Relaxed structures from a DFT study of the etch step (*Ge)2(*GeF)GeF → the surface without it + GeF2(g) (GeF2 leaving, with its neighbour's F; once the site has reacted with 1 F2) on bare Ge(100), with buckled dimers (p(2×2))

They can include metastable forms and reference structures, such as a clean host or a free molecule. Learned potentials proposed many of the starting structures, and made any amorphous part.

A slab (Ge55H16), relaxed in r2SCAN+rVV10 with the first 32 atoms held:
71
Lattice="11.3135 0 0 0 11.3135 0 0 0 25" pbc="T T F"
H 3.683 0.842 6.007
H 9.322 0.855 6
H 4.815 1.974 6.007
H 10.459 1.992 6
H 0.855 3.665 6
H 6.498 3.683 6.007
H 1.992 4.802 6
H 7.63 4.815 6.007
H 3.665 6.511 6
H 9.34 6.498 6.007
H 4.802 7.649 6
H 10.472 7.63 6.007
H 0.842 9.34 6.007
H 6.511 9.322 6
H 1.974 10.472 6.007
H 7.649 10.459 6
Ge 2.828 0 6.938
Ge 8.485 0 6.938
Ge 0 2.828 6.938
Ge 5.657 2.828 6.938
Ge 2.828 5.657 6.938
Ge 8.485 5.657 6.938
Ge 0 8.485 6.938
Ge 5.657 8.485 6.938
Ge 1.414 1.414 8.352
Ge 7.071 1.414 8.352
Ge 4.243 4.243 8.352
Ge 9.899 4.243 8.352
Ge 1.414 7.071 8.352
Ge 7.071 7.071 8.352
Ge 4.243 9.899 8.352
Ge 9.899 9.899 8.352
Ge 5.648 0.009 9.748
Ge 11.301 0 9.766
Ge 8.528 2.793 9.771
Ge 2.778 2.879 9.757
Ge 0.003 5.653 9.758
Ge 5.656 5.671 9.769
Ge 2.867 8.441 9.772
Ge 8.43 8.539 9.756
Ge 4.211 1.444 11.08
Ge 7.118 4.248 11.109
Ge 9.872 7.103 11.067
Ge 1.409 9.851 11.106
Ge 7.025 9.942 11.228
Ge 9.92 1.381 11.262
Ge 1.393 4.263 11.253
Ge 4.274 7.047 11.271
Ge 2.803 -0.001 12.455
Ge 5.649 2.861 12.455
Ge 8.519 5.701 12.527
Ge 11.269 8.46 12.526
Ge 11.308 2.823 12.71
Ge 2.819 5.664 12.719
Ge 5.679 8.505 12.713
Ge 8.464 11.294 12.703
Ge 1.522 1.399 14.033
Ge 7.089 1.563 14.021
Ge 4.238 4.129 14.039
Ge 4.076 9.862 14.032
Ge 9.895 4.304 14.088
Ge 1.334 7.085 14.092
Ge 7.406 7.317 14.105
Ge 9.644 9.577 14.103
Ge 4.922 0.717 14.799
Ge 6.473 5.079 14.781
Ge 0.576 10.479 14.783
Ge 10.612 6.338 15.287
Ge 8.064 3.321 15.522
Ge 3.253 2.388 15.637
Ge 2.329 8.888 15.567
